Relaxed structures from a DFT study of an O vacancy near the interface of amorphous HfO2 on amorphous In3GaZn2O8

They can include metastable forms and reference structures, such as a clean host or a free molecule. Learned potentials proposed many of the starting structures, and made any amorphous part.

A periodic cell (Ga10Hf40In30O159Zn20, charge -1, net moment 1 μB), relaxed in r2SCAN:
259
Lattice="11 0 0 0 11 0 0 0 26.6804" pbc="T T T"
O 5.225 3.303 0.017
O 4.315 5.847 0.344
In 1.667 9.326 0.274
O 5.05 10.887 0.523
O 3.393 8.294 0.595
Ga 0.828 4.126 0.724
O 10.461 5.404 0.869
In 9.605 1.868 0.963
Zn 4.991 1.716 1.109
O 0.371 7.815 1.115
O 6.975 5.443 1.419
Zn 6.892 7.518 1.4
O 7.422 9.659 1.448
O 8.842 7.369 1.572
In 9.608 9.403 1.796
O 0.55 2.668 1.901
O 1.955 5.12 1.921
O 0.669 10.245 1.922
Zn 5.742 4.073 1.996
In 1.816 0.998 2.111
In 3.737 6.696 2.146
In 4.84 9.388 2.077
Zn 7.195 0.409 2.302
In 8.841 5.279 2.342
O 3.532 2.186 2.442
Ga 0.735 6.48 2.388
O 9.209 0.419 2.46
O 6.388 2.261 2.462
O 9.095 3.217 2.76
O 3.097 10.433 2.959
Zn 3.033 3.908 3.221
O 4.674 5.088 3.323
O 2.091 7.377 3.289
O 10.498 5.915 3.631
O 5.761 10.718 3.552
In 1.506 9.274 3.745
Zn 4.239 0.89 3.835
Zn 7.635 2.476 3.939
O 10.228 9.097 3.899
In 10.973 3.445 3.979
O 0.685 1.294 4.235
O 7.913 5.598 4.294
In 9.915 0.158 4.502
In 9.188 7.381 4.647
O 7.155 8.074 4.606
O 1.873 3.974 4.738
In 5.777 6.432 4.686
O 7.962 0.684 4.92
In 6.614 9.902 5.314
O 3.485 1.337 5.5
O 7.05 3.082 5.705
O 9.816 3.654 5.675
O 3.851 6.865 5.662
O 1.836 9.235 5.798
Ga 8.117 4.613 5.902
In 1.525 1.169 6.226
In 2.601 5.227 6.228
O 4.73 9.679 6.34
O 6.338 5.481 6.42
O 10.655 0.041 6.505
O 9.813 7.934 6.548
Ga 3.36 8.417 6.536
Ga 4.245 0.387 6.897
In 7.633 1.385 6.942
Zn 5.501 3.552 6.909
Zn 0.267 9.153 6.957
O 7.465 10.296 7.189
O 5.569 1.528 7.423
O 3.819 4.204 7.519
O 8.813 5.276 7.513
O 1.007 5.525 7.478
In 10.585 3.961 7.7
O 2.723 0.292 7.904
O 0.852 2.244 7.938
Ga 9.134 7.027 7.961
O 9.064 2.296 8.095
Zn 6.364 6.033 8.221
O 2.887 8.05 8.293
In 10.314 0.556 8.566
O 6.32 4.044 8.837
O 7.532 7.538 8.781
O 0.493 9.728 8.847
Zn 1.476 6.709 8.971
In 7.025 9.665 9.104
O 10.419 7.002 9.294
Zn 5.41 1.28 9.425
Zn 2.141 1.909 9.356
In 2.635 9.783 9.506
In 4.301 4.436 9.576
O 4.954 10.344 9.617
O 7.277 1.139 9.717
O 9.059 10.001 9.74
In 8.015 3.32 9.76
O 10.05 4.213 9.825
O 5.274 6.403 9.849
O 3.987 2.413 9.903
O 2.641 5.626 10.248
Ga 10.517 8.775 10.256
O 10.432 1.179 10.527
O 2.315 0.427 10.747
O 1.359 8.007 10.709
Ga 9.804 5.886 10.792
In 7.013 7.052 11.025
In 3.749 7.204 11.071
O 1.657 2.939 11.21
O 8.008 5.242 11.182
O 6.655 9.086 11.195
In 8.533 0.529 11.262
O 9.177 7.64 11.346
In 10.605 3.01 11.6
Ga 5.148 10.112 11.581
O 3.541 9.142 11.66
Zn 0.765 0.366 11.849
O 8.489 2.662 11.781
In 3.559 1.899 11.943
O 4.058 4.055 12.104
In 2.033 4.774 12.121
O 10.815 9.672 12.08
O 10.874 5.227 12.196
O 5.438 0.875 12.251
O 5.372 6.761 12.547
In 1.367 8.345 12.793
Zn 8.063 4.198 12.91
In 9.143 8.777 13.112
O 8.095 10.688 13.075
O 10.823 1.489 13.163
O 2.552 6.566 13.236
Ga 4.988 5.095 13.262
O 2.615 0.979 13.586
O 5.227 9.846 13.705
O 6.408 4.099 13.807
O 10.726 7.504 13.894
O 1.233 3.912 13.978
Zn 5.872 8.03 13.99
O 7.725 7.672 14.064
Hf 6.368 0.42 14.226
Zn 3.393 10.352 14.34
O 9.214 4.59 14.422
Hf 10.996 5.588 14.387
Zn 9.776 0.699 14.674
Hf 1.184 2.016 14.699
O 2.248 8.765 14.697
O 4.322 5.287 15.005
O 5.208 1.933 15.103
O 8.08 0.449 15.417
Hf 3.141 6.976 15.351
O 0.478 10.929 15.39
Zn 8.301 6.704 15.567
O 10.432 2.41 15.677
O 4.902 7.966 15.682
Hf 5.821 3.899 15.777
O 1.501 5.897 15.86
O 2.465 2.372 16.235
O 5.859 10.77 16.192
O 10.012 5.956 16.266
O 3.121 10.725 16.294
O 7.489 2.815 16.392
Hf 9.269 3.861 16.435
O 6.947 5.461 16.384
Hf 1.376 9.735 16.672
Hf 4.346 1.209 16.854
O 7.654 7.952 17.042
Hf 5.821 8.939 17.199
Hf 7.798 0.929 17.334
O 2.514 7.827 17.301
O 4.651 3.415 17.35
O 10.809 8.297 17.379
O 0.15 4.113 17.6
Hf 0.656 6.427 17.67
O 9.491 10.695 17.668
Hf 2.036 3.325 17.913
O 8.634 4.654 18.219
O 5.952 1.289 18.328
O 9.252 2.088 18.256
Hf 7.087 6.027 18.346
Hf 9.049 8.818 18.333
O 5.318 7.397 18.434
O 4.498 9.909 18.52
O 7.234 10.033 18.518
O 1.301 10.671 18.479
O 3.371 1.886 18.682
O 2.201 5.19 18.727
O 0.911 2.141 19.125
Hf 10.501 0.572 19.233
O 5.976 4.83 19.333
Hf 10.061 3.684 19.438
Hf 3.608 8.15 19.361
Hf 5.24 3.013 19.454
O 10.687 5.879 19.507
O 8.358 7.197 19.485
O 1.489 7.725 19.738
O 10.011 9.493 20.006
Hf 5.909 10.714 20.029
Hf 2.516 0.681 20.097
O 6.837 2.485 20.512
Hf 1.533 5.786 20.643
O 4.534 1.056 20.729
O 9.845 1.944 20.708
O 8.733 4.513 20.738
O 3.626 6.599 20.675
O 2.738 9.711 20.726
O 5.115 9.055 20.907
O 0.655 0.187 21.009
O 0.5 3.997 21.035
Hf 9.299 6.361 21.145
O 4.286 3.708 21.154
Hf 0.718 9.082 21.189
O 7.362 10.71 21.352
O 2.313 1.932 21.724
O 0.103 6.987 21.885
Hf 7.487 3.528 22.006
Hf 0.33 2.152 22.09
O 8.033 7.641 22.066
Hf 4.378 5.497 22.247
O 6.398 5.24 22.356
O 2.246 5.629 22.538
Hf 3.925 9.145 22.577
Hf 8.239 9.561 22.616
Hf 4.162 2.159 22.672
O 1.98 8.555 22.803
O 10.25 9.417 22.785
O 4.204 0.045 23.104
O 8.821 5.392 23.091
O 6.204 2.39 23.261
O 8.923 2.637 23.256
O 4.852 7.383 23.257
O 0.618 0.694 23.732
O 4.051 4.05 23.664
O 0.456 3.27 23.805
Hf 7.201 6.654 23.77
Hf 1.343 6.879 23.825
O 7.266 8.725 24.197
O 8.626 10.952 24.209
Hf 9.748 4.206 24.516
O 3.247 1.838 24.578
Hf 7.561 1.721 24.662
Hf 10.505 10.264 24.688
O 3.742 9.207 24.793
O 6.12 0.263 24.939
O 10.901 5.932 24.886
O 5.72 5.781 24.981
O 2.812 6.288 25.008
O 0.574 8.517 25.224
Hf 4.114 0.102 25.27
Hf 1.195 1.897 25.294
O 8.033 3.546 25.465
O 8.346 6.347 25.48
Hf 3.882 4.377 25.647
Hf 4.454 7.424 25.594
Hf 7.268 9.925 26.053
O 10.85 0.564 26.204
O 10.592 3.122 26.174
O 2.158 3.559 26.249
O 9.272 9.174 26.183
Zn 6.921 4.899 26.255
Hf 10.011 7.14 26.347
O 6.091 8.265 26.44
O 2.384 0.354 26.505
O 7.948 0.982 26.603

A periodic cell (Ga10Hf40In30O159Zn20), relaxed in r2SCAN:
259
Lattice="11 0 0 0 11 0 0 0 26.6804" pbc="T T T"
In 1.686 9.325 0.297
O 4.327 5.783 0.365
O 5.096 10.929 0.518
O 3.393 8.26 0.599
Ga 0.851 4.107 0.747
Zn 7.155 7.09 0.69
O 10.522 5.412 0.888
In 9.642 1.839 0.96
Zn 5.063 1.79 1.106
O 0.381 7.838 1.161
O 7.055 5.223 1.339
O 7.405 9.707 1.468
O 8.86 7.335 1.568
In 9.578 9.393 1.805
O 0.593 2.639 1.917
O 1.977 5.106 1.942
O 0.671 10.268 1.932
In 1.896 0.986 2.025
In 5.012 9.344 2.008
In 3.778 6.712 2.168
Zn 7.217 0.426 2.34
In 8.9 5.267 2.347
O 3.592 2.194 2.437
Zn 5.912 4.113 2.399
Ga 0.762 6.474 2.406
O 9.223 0.426 2.482
O 6.45 2.285 2.486
O 9.154 3.207 2.777
O 3.137 10.414 2.895
Zn 3.037 3.895 3.214
O 2.105 7.365 3.319
O 4.664 5.093 3.436
O 5.785 10.715 3.567
O 10.511 5.934 3.651
In 1.545 9.282 3.703
Zn 4.222 0.832 3.829
O 10.232 9.096 3.892
Zn 7.744 2.455 3.975
In 0.009 3.401 3.995
O 0.687 1.289 4.273
O 7.891 5.609 4.251
In 9.939 0.139 4.509
In 9.198 7.382 4.639
O 1.885 3.982 4.74
In 5.746 6.546 4.706
O 7.197 8.101 4.708
O 7.998 0.694 4.948
In 6.62 9.934 5.338
O 3.48 1.313 5.493
O 7.05 3.098 5.696
O 9.802 3.659 5.652
O 3.823 6.9 5.698
O 1.829 9.311 5.772
Ga 8.098 4.643 5.875
In 1.529 1.117 6.24
In 2.596 5.245 6.225
O 6.332 5.514 6.396
O 4.734 9.693 6.356
O 10.636 0.03 6.52
O 9.834 7.929 6.54
Ga 3.332 8.465 6.535
Ga 4.249 0.403 6.91
Zn 5.499 3.58 6.893
In 7.626 1.414 6.963
Zn 0.272 9.153 6.962
O 7.461 10.33 7.207
O 5.564 1.558 7.419
O 3.823 4.23 7.51
O 8.813 5.288 7.482
O 1.002 5.52 7.477
In 10.575 3.961 7.683
O 2.726 0.29 7.914
O 0.847 2.239 7.925
Ga 9.131 7.034 7.948
O 9.071 2.312 8.093
Zn 6.351 6.049 8.207
O 2.834 8.079 8.274
In 10.306 0.565 8.571
O 6.321 4.064 8.821
O 7.527 7.547 8.763
O 0.48 9.741 8.848
Zn 1.462 6.715 8.973
In 7.017 9.667 9.105
O 10.407 7.011 9.286
Zn 5.41 1.3 9.431
Zn 2.127 1.92 9.356
In 2.622 9.783 9.524
In 4.296 4.45 9.57
O 4.966 10.367 9.603
O 7.279 1.181 9.71
O 9.045 10.017 9.74
In 8.011 3.343 9.761
O 10.044 4.226 9.811
O 5.263 6.416 9.843
O 3.977 2.429 9.891
O 2.635 5.641 10.241
Ga 10.503 8.786 10.258
O 10.426 1.189 10.527
O 2.303 0.44 10.745
O 1.331 8.016 10.711
Ga 9.797 5.896 10.786
In 7.005 7.054 11.019
In 3.747 7.19 11.111
O 1.649 2.952 11.197
O 8.001 5.248 11.173
O 6.643 9.085 11.184
In 8.524 0.55 11.261
O 9.165 7.649 11.339
In 10.6 3.021 11.599
O 3.538 9.149 11.612
Ga 5.144 10.12 11.573
O 8.486 2.679 11.777
Zn 0.759 0.376 11.858
In 3.553 1.911 11.936
O 4.052 4.07 12.092
In 2.023 4.782 12.117
O 10.799 9.684 12.083
O 5.428 0.885 12.236
O 10.863 5.232 12.189
O 5.385 6.762 12.549
In 1.342 8.344 12.793
Zn 8.052 4.205 12.911
In 9.128 8.787 13.109
O 8.069 10.691 13.058
O 10.812 1.502 13.163
O 2.578 6.587 13.198
Ga 4.979 5.099 13.265
O 2.603 0.988 13.575
O 5.208 9.851 13.686
O 6.396 4.098 13.803
O 10.709 7.5 13.886
O 1.226 3.924 13.968
Zn 5.866 8.042 13.994
O 7.718 7.686 14.07
Hf 6.357 0.423 14.223
Zn 3.38 10.363 14.339
O 9.194 4.592 14.425
Hf 10.972 5.585 14.39
Zn 9.773 0.718 14.686
Hf 1.179 2.027 14.698
O 2.237 8.768 14.684
O 4.31 5.295 15.003
O 5.197 1.935 15.098
O 8.072 0.454 15.407
Hf 3.134 6.987 15.353
O 0.476 10.942 15.389
Zn 8.285 6.709 15.573
O 10.431 2.431 15.674
O 4.893 7.975 15.681
Hf 5.813 3.903 15.776
O 1.485 5.911 15.847
O 2.461 2.381 16.232
O 5.851 10.768 16.185
O 9.995 5.955 16.272
O 3.113 10.725 16.291
O 7.476 2.815 16.39
Hf 9.252 3.864 16.449
O 6.942 5.458 16.392
Hf 1.366 9.737 16.671
Hf 4.338 1.211 16.851
O 7.641 7.951 17.05
Hf 5.811 8.943 17.206
Hf 7.788 0.93 17.33
O 2.506 7.831 17.297
O 4.65 3.42 17.352
O 10.8 8.297 17.378
O 0.139 4.121 17.608
Hf 0.644 6.426 17.668
O 9.479 10.694 17.663
Hf 2.026 3.327 17.914
O 9.249 2.095 18.24
O 8.617 4.654 18.241
O 5.944 1.286 18.322
Hf 9.041 8.817 18.336
Hf 7.07 6.032 18.356
O 5.305 7.398 18.435
O 4.487 9.911 18.529
O 7.225 10.034 18.525
O 1.297 10.67 18.476
O 3.364 1.889 18.678
O 2.191 5.194 18.725
O 0.904 2.138 19.12
Hf 10.493 0.573 19.222
Hf 5.235 3.011 19.446
Hf 10.05 3.689 19.445
O 5.969 4.835 19.356
Hf 3.596 8.153 19.366
O 10.677 5.886 19.516
O 8.343 7.201 19.498
O 1.481 7.728 19.746
O 10.01 9.49 20.003
Hf 5.904 10.709 20.038
Hf 2.51 0.676 20.088
O 6.841 2.481 20.496
Hf 1.523 5.782 20.641
O 4.529 1.057 20.724
O 9.834 1.941 20.691
O 3.618 6.595 20.67
O 2.728 9.711 20.738
O 8.747 4.523 20.781
O 5.103 9.049 20.917
O 0.643 0.187 21.004
O 0.498 3.989 21.036
O 4.283 3.7 21.149
Hf 9.283 6.378 21.159
Hf 0.706 9.084 21.193
O 7.345 10.702 21.378
O 2.305 1.922 21.714
O 0.096 6.984 21.895
Hf 7.469 3.52 21.996
Hf 0.317 2.134 22.076
O 8.004 7.638 22.092
Hf 4.384 5.495 22.227
O 6.398 5.236 22.386
O 2.245 5.636 22.538
Hf 3.918 9.144 22.589
Hf 8.208 9.551 22.649
Hf 4.149 2.153 22.659
O 1.966 8.564 22.823
O 10.227 9.399 22.797
O 4.219 0.042 23.105
O 6.2 2.383 23.246
O 8.938 2.627 23.221
O 8.823 5.424 23.163
O 4.815 7.367 23.285
O 0.595 0.677 23.727
O 4.038 4.058 23.652
O 0.479 3.251 23.802
Hf 7.214 6.646 23.82
Hf 1.327 6.876 23.809
O 7.247 8.72 24.246
O 8.63 10.947 24.225
O 3.207 1.818 24.544
Hf 9.781 4.169 24.497
Hf 7.562 1.71 24.635
Hf 10.501 10.248 24.694
O 3.751 9.22 24.817
O 6.134 0.253 24.919
O 10.883 5.924 24.886
O 5.75 5.793 25.036
O 2.78 6.283 25.031
O 0.573 8.499 25.249
Hf 4.135 0.121 25.272
Hf 1.196 1.878 25.28
O 8.071 3.532 25.424
Hf 3.839 4.355 25.625
O 8.304 6.493 25.602
Hf 4.417 7.401 25.59
Hf 7.264 9.967 26.094
O 10.868 0.552 26.21
O 10.605 3.119 26.187
O 9.28 9.196 26.226
O 2.163 3.514 26.275
Zn 6.687 4.518 26.25
O 5.229 3.128 26.402
Hf 10.081 7.15 26.356
O 2.404 0.359 26.524
O 6.011 8.322 26.52
O 7.959 1.007 26.597

A periodic cell (Ga10Hf40In30O159Zn20), relaxed in r2SCAN:
259
Lattice="11 0 0 0 11 0 0 0 26.6804" pbc="T T T"
O 5.228 3.324 0.026
In 1.673 9.327 0.265
O 4.321 5.859 0.35
O 5.048 10.908 0.533
O 3.404 8.308 0.622
Ga 0.835 4.132 0.727
O 10.477 5.419 0.891
In 9.611 1.874 0.959
Zn 4.996 1.736 1.107
O 0.378 7.829 1.12
O 6.985 5.454 1.423
Zn 6.914 7.52 1.393
O 7.421 9.663 1.456
O 8.857 7.379 1.596
In 9.608 9.419 1.789
O 0.564 2.675 1.915
O 1.959 5.128 1.928
O 0.667 10.258 1.919
Zn 5.734 4.093 1.985
In 1.836 1.001 2.06
In 3.717 6.694 2.148
In 4.841 9.404 2.066
Zn 7.188 0.43 2.268
In 8.847 5.281 2.346
O 3.538 2.192 2.447
Ga 0.726 6.484 2.385
O 9.206 0.432 2.464
O 6.399 2.283 2.457
O 9.107 3.222 2.771
O 3.094 10.441 2.954
Zn 3.034 3.91 3.22
O 4.671 5.094 3.327
O 2.078 7.381 3.3
O 5.76 10.736 3.546
O 10.496 5.929 3.641
In 1.499 9.284 3.721
Zn 4.226 0.891 3.839
Zn 7.632 2.479 3.938
O 10.225 9.117 3.899
In 10.983 3.438 3.978
O 0.675 1.296 4.249
O 7.913 5.614 4.292
In 9.906 0.173 4.497
In 9.187 7.392 4.63
O 7.161 8.093 4.608
O 1.873 3.99 4.734
In 5.772 6.455 4.67
O 7.961 0.695 4.926
In 6.606 9.919 5.302
O 3.473 1.337 5.504
O 7.051 3.091 5.704
O 9.816 3.656 5.664
O 3.837 6.88 5.651
O 1.821 9.275 5.777
Ga 8.114 4.622 5.892
In 1.518 1.133 6.227
In 2.599 5.24 6.224
O 4.721 9.689 6.323
O 6.332 5.499 6.404
O 10.633 0.036 6.501
O 9.811 7.928 6.534
Ga 3.341 8.438 6.512
Ga 4.24 0.392 6.903
In 7.624 1.391 6.948
Zn 5.5 3.564 6.903
Zn 0.258 9.152 6.95
O 7.449 10.303 7.179
O 5.562 1.539 7.413
O 3.824 4.226 7.512
O 8.812 5.274 7.5
O 1.004 5.521 7.472
In 10.583 3.958 7.689
O 2.716 0.28 7.902
O 0.848 2.236 7.923
Ga 9.128 7.025 7.948
O 9.066 2.299 8.082
Zn 6.346 6.041 8.21
O 2.853 8.062 8.256
In 10.308 0.559 8.562
O 6.318 4.05 8.824
O 7.525 7.539 8.761
O 0.479 9.732 8.832
Zn 1.471 6.712 8.967
In 7.017 9.662 9.091
O 10.411 7.004 9.279
Zn 5.41 1.288 9.425
Zn 2.13 1.904 9.35
In 2.624 9.768 9.509
In 4.297 4.44 9.576
O 4.962 10.353 9.592
O 7.279 1.158 9.698
O 9.047 10.008 9.725
In 8.014 3.331 9.751
O 10.048 4.214 9.81
O 5.267 6.406 9.846
O 3.978 2.417 9.884
O 2.636 5.634 10.238
Ga 10.505 8.78 10.246
O 10.427 1.181 10.519
O 2.307 0.425 10.735
O 1.342 8.019 10.692
Ga 9.8 5.888 10.779
In 7.011 7.051 11.017
In 3.753 7.181 11.113
O 1.652 2.94 11.193
O 8.006 5.242 11.167
O 6.649 9.084 11.175
In 8.525 0.537 11.252
O 9.17 7.644 11.332
In 10.601 3.012 11.596
O 3.543 9.14 11.613
Ga 5.147 10.113 11.567
Zn 0.763 0.371 11.85
O 8.485 2.669 11.767
In 3.555 1.901 11.929
O 4.059 4.064 12.081
In 2.027 4.772 12.111
O 10.805 9.678 12.068
O 5.432 0.878 12.227
O 10.869 5.226 12.18
O 5.393 6.757 12.547
In 1.354 8.345 12.779
Zn 8.055 4.197 12.903
In 9.138 8.782 13.102
O 8.079 10.687 13.056
O 10.817 1.494 13.157
O 2.582 6.581 13.185
Ga 4.985 5.092 13.259
O 2.608 0.983 13.57
O 5.217 9.848 13.683
O 6.401 4.09 13.798
O 10.721 7.499 13.872
O 1.229 3.917 13.963
Zn 5.875 8.039 13.99
O 7.726 7.68 14.06
Hf 6.362 0.422 14.22
Zn 3.388 10.36 14.335
O 9.205 4.585 14.412
Hf 10.981 5.584 14.379
Zn 9.777 0.707 14.68
Hf 1.183 2.019 14.695
O 2.247 8.766 14.671
O 4.315 5.292 14.995
O 5.201 1.933 15.094
Hf 3.141 6.989 15.345
O 8.076 0.449 15.404
O 0.481 10.935 15.382
Zn 8.293 6.711 15.568
O 10.433 2.419 15.671
O 4.901 7.973 15.676
Hf 5.817 3.901 15.773
O 1.494 5.909 15.836
O 2.463 2.375 16.229
O 5.855 10.77 16.181
O 10.005 5.956 16.256
O 3.117 10.724 16.286
O 7.484 2.815 16.385
Hf 9.262 3.864 16.434
O 6.944 5.462 16.38
Hf 1.371 9.739 16.674
Hf 4.342 1.209 16.85
O 7.651 7.955 17.041
Hf 5.819 8.943 17.199
Hf 7.796 0.931 17.328
O 4.649 3.417 17.346
O 2.508 7.832 17.284
O 10.806 8.298 17.374
O 0.148 4.121 17.594
Hf 0.654 6.428 17.657
O 9.49 10.699 17.663
Hf 2.034 3.329 17.909
O 9.25 2.095 18.248
O 8.631 4.66 18.218
O 5.951 1.291 18.322
Hf 7.082 6.031 18.345
Hf 9.048 8.821 18.332
O 5.314 7.4 18.431
O 4.496 9.915 18.518
O 7.232 10.038 18.515
O 1.298 10.678 18.476
O 3.369 1.89 18.679
O 2.199 5.196 18.72
O 0.907 2.148 19.123
Hf 10.497 0.578 19.23
O 5.976 4.83 19.335
Hf 10.06 3.692 19.435
Hf 3.612 8.158 19.367
Hf 5.238 3.014 19.45
O 10.688 5.888 19.503
O 8.353 7.201 19.484
O 1.495 7.734 19.738
O 10.012 9.497 20.003
Hf 5.908 10.72 20.027
Hf 2.513 0.688 20.096
O 6.834 2.48 20.51
Hf 1.534 5.793 20.638
O 4.531 1.06 20.729
O 9.841 1.953 20.705
O 8.734 4.52 20.742
O 3.628 6.6 20.674
O 2.735 9.721 20.731
O 5.107 9.058 20.904
O 0.65 0.196 21.008
O 0.499 4.004 21.034
Hf 9.3 6.37 21.14
O 4.291 3.71 21.157
Hf 0.717 9.089 21.188
O 7.356 10.71 21.358
O 2.312 1.938 21.726
O 0.105 6.995 21.884
Hf 7.485 3.526 21.999
Hf 0.328 2.161 22.083
O 8.031 7.647 22.069
Hf 4.382 5.501 22.243
O 6.401 5.243 22.363
O 2.248 5.634 22.538
Hf 3.923 9.152 22.578
Hf 8.234 9.564 22.622
Hf 4.161 2.164 22.671
O 1.979 8.562 22.808
O 10.246 9.426 22.788
O 4.21 0.05 23.111
O 8.829 5.404 23.097
O 6.205 2.394 23.267
O 8.918 2.643 23.26
O 4.846 7.391 23.264
O 0.619 0.699 23.734
O 4.053 4.057 23.668
O 0.451 3.275 23.809
Hf 7.21 6.655 23.77
Hf 1.346 6.881 23.82
O 7.268 8.724 24.21
O 8.622 10.954 24.223
Hf 9.746 4.216 24.517
O 3.243 1.842 24.581
Hf 7.56 1.73 24.665
Hf 10.507 10.273 24.685
O 3.732 9.216 24.809
O 6.121 0.268 24.948
O 10.908 5.936 24.896
O 5.726 5.794 24.988
O 2.812 6.297 25.018
O 0.572 8.523 25.227
Hf 4.117 0.112 25.272
Hf 1.193 1.911 25.287
O 8.04 3.548 25.479
O 8.353 6.352 25.493
Hf 3.88 4.392 25.645
Hf 4.46 7.431 25.593
Hf 7.274 9.929 26.052
O 10.851 0.58 26.205
O 10.598 3.139 26.188
O 9.277 9.182 26.197
O 2.166 3.562 26.258
Zn 6.924 4.904 26.256
Hf 10.02 7.148 26.349
O 2.386 0.366 26.524
O 6.084 8.282 26.461
O 7.944 0.987 26.62
